Relaxed surfaces of Ag2BeSnTe4 (I-4)

Miller indices refer to the conventional cell with roughly a = 6.3 Å, c = 12.1 Å. A slab's termination, or an adsorbate's site, needn't be the most stable one. Unless it was free, the lattice is the bulk crystal's, which may come from another functional.

A (110) slab (12 Ag, 6 Be, 6 Sn and 24 Te atoms), relaxed in r2SCAN+rVV10 with the first 24 atoms held:
48
Lattice="8.9252 0 0 0 11.9648 0 0 0 27.7878" pbc="T T F"
Te 4.453 1.352 11.468
Te 8.916 7.335 11.468
Ag 2.231 2.991 11.663
Sn 6.694 2.991 11.663
Sn 2.231 8.974 11.663
Ag 6.694 8.974 11.663
Te 0.01 1.352 11.858
Te 4.472 7.335 11.858
Be 0 0 13.894
Ag 4.463 0 13.894
Te 2.426 4.63 13.884
Te 6.499 4.63 13.904
Ag 0 5.982 13.894
Be 4.463 5.982 13.894
Te 2.036 10.612 13.904
Te 6.889 10.612 13.884
Te 8.916 1.352 15.93
Te 4.453 7.335 15.93
Sn 2.231 2.991 16.125
Ag 6.694 2.991 16.125
Ag 2.231 8.974 16.125
Sn 6.694 8.974 16.125
Te 4.472 1.352 16.32
Te 0.01 7.335 16.32
Te 4.262 1.158 7.343
Te 6.48 8.15 7.995
Sn 1.79 2.105 8.45
Ag 4.669 3.572 8.584
Te 7.256 4.363 9.253
Te 2.257 4.766 9.302
Te 2.636 10.325 9.282
Ag 4.81 6.201 9.351
Te 6.714 10.578 9.422
Be 4.557 11.851 9.378
Ag 0.328 11.801 9.536
Be 7.524 6.754 9.595
Be 5.864 0.771 18.193
Ag 4.135 5.819 18.251
Ag 8.578 0.218 18.437
Te 6.674 4.595 18.366
Be 8.831 5.868 18.41
Te 1.827 4.343 18.506
Te 6.132 10.345 18.535
Te 2.206 10.748 18.486
Ag 8.719 9.554 19.204
Sn 2.673 8.087 19.338
Te 6.908 2.168 19.793
Te 0.201 7.14 20.444

A (110) slab (12 Ag, 6 Be, 6 Sn and 24 Te atoms), relaxed in r2SCAN+rVV10:
48
Lattice="8.9252 0 0 0 11.9648 0 0 0 27.8071" pbc="T T F"
Te 6.607 4.738 7.151
Te 2.622 4.489 7.282
Ag 0.16 5.482 7.876
Be 4.631 5.62 7.976
Sn 6.79 9.411 9.005
Te 0.016 1.306 9.139
Ag 6.735 3.02 9.284
Te 4.576 7.567 9.305
Sn 2.252 2.863 9.518
Te 4.542 1.272 9.568
Te 8.827 7.443 9.756
Ag 2.257 8.681 10.051
Ag 8.832 0.171 11.62
Te 6.874 4.599 11.615
Ag 4.492 6.065 11.629
Te 6.525 10.588 11.643
Be 4.589 0.099 11.676
Te 2.083 4.64 11.692
Be 0 5.931 11.668
Te 2.414 10.806 11.721
Te 4.466 1.416 13.748
Te 8.901 7.351 13.682
Ag 2.216 3.03 13.91
Sn 6.711 3.055 13.921
Sn 2.215 9.037 13.887
Ag 6.709 9.013 13.897
Te 0.024 1.369 14.125
Te 4.459 7.398 14.059
Te 6.512 4.824 16.086
Be 4.336 6.081 16.131
Te 6.842 10.623 16.115
Be 0 11.913 16.139
Ag 4.433 0.082 16.178
Te 2.4 4.606 16.164
Ag 0.093 6.153 16.187
Te 2.051 10.581 16.192
Ag 6.668 2.699 17.756
Te 0.098 1.461 18.051
Te 4.383 7.254 18.239
Sn 6.674 8.845 18.289
Te 4.35 1.585 18.502
Ag 2.191 9.002 18.523
Te 8.909 7.288 18.668
Sn 2.135 3.428 18.802
Be 4.294 11.603 19.831
Ag 8.765 11.464 19.931
Te 6.303 10.472 20.525
Te 2.318 10.72 20.656
